Relaxed crystal structures

BeAl2SiO6 (P42/nmc), relaxed in r2SCAN:
{"group": "P4_2/nmc", "origin": 1, "cell": {"a": 5.475, "c": 11.332}, "sites": [["Al", "8g", 0, 0.2505, 0.0929], ["Be", "4d", 0, 0.5, 0.8421], ["Si", "4c", 0, 0, 0.3382], ["O", "8g", 0, 0.2497, 0.2602], ["O", "8g", 0, 0.2629, 0.5911], ["O", "8g", 0, 0.2384, 0.9207]]}

BeAl2SiO6 (I41/amd), relaxed in r2SCAN:
{"group": "I4_1/amd", "origin": 1, "cell": {"a": 5.476, "c": 22.669}, "sites": [["Al", "16h", 0, 0.2482, 0.9534], ["Be", "8e", 0, 0, 0.8289], ["Si", "8e", 0, 0, 0.5811], ["O", "16h", 0, 0.2478, 0.8696], ["O", "16h", 0, 0.2632, 0.5459], ["O", "16h", 0, 0.2385, 0.0395]]}

BeAl2SiO6 (P-1), relaxed in r2SCAN:
{"group": "P-1", "cell": {"a": 5.999, "b": 5.618, "c": 5.347, "alpha": 90.05, "beta": 102.27, "gamma": 76.43}, "sites": [["Be", "2i", 0.1857, 0.2035, 0.7954], ["Si", "2i", 0.1698, 0.7088, 0.7921], ["Al", "2i", 0.6816, 0.0685, 0.6892], ["Al", "2i", 0.6952, 0.5857, 0.6879], ["O", "2i", 0.3131, 0.1744, 0.0883], ["O", "2i", 0.3115, 0.671, 0.0923], ["O", "2i", 0.9801, 0.0075, 0.2548], ["O", "2i", 0.9774, 0.5027, 0.2546], ["O", "2i", 0.6544, 0.8333, 0.4279], ["O", "2i", 0.6597, 0.3382, 0.4235]]}

BeAl2SiO6 (P21/c), relaxed in r2SCAN:
{"group": "P2_1/n", "cell": {"a": 8.855, "b": 8.197, "c": 4.782, "beta": 100.79}, "sites": [["Al", "4e", -0.0079, 0.9032, 0.2614], ["Al", "4e", -0.0017, 0.2776, 0.2606], ["Si", "4e", 0.3107, 0.0856, 0.1958], ["Be", "4e", 0.6951, 0.0949, 0.2991], ["O", "4e", 0.1179, 0.0867, 0.1239], ["O", "4e", 0.8872, 0.0895, 0.372], ["O", "4e", 0.3866, 0.2416, 0.3824], ["O", "4e", 0.6158, 0.2416, 0.1149], ["O", "4e", 0.3618, 0.0752, 0.8855], ["O", "4e", 0.6357, 0.0774, 0.618]]}
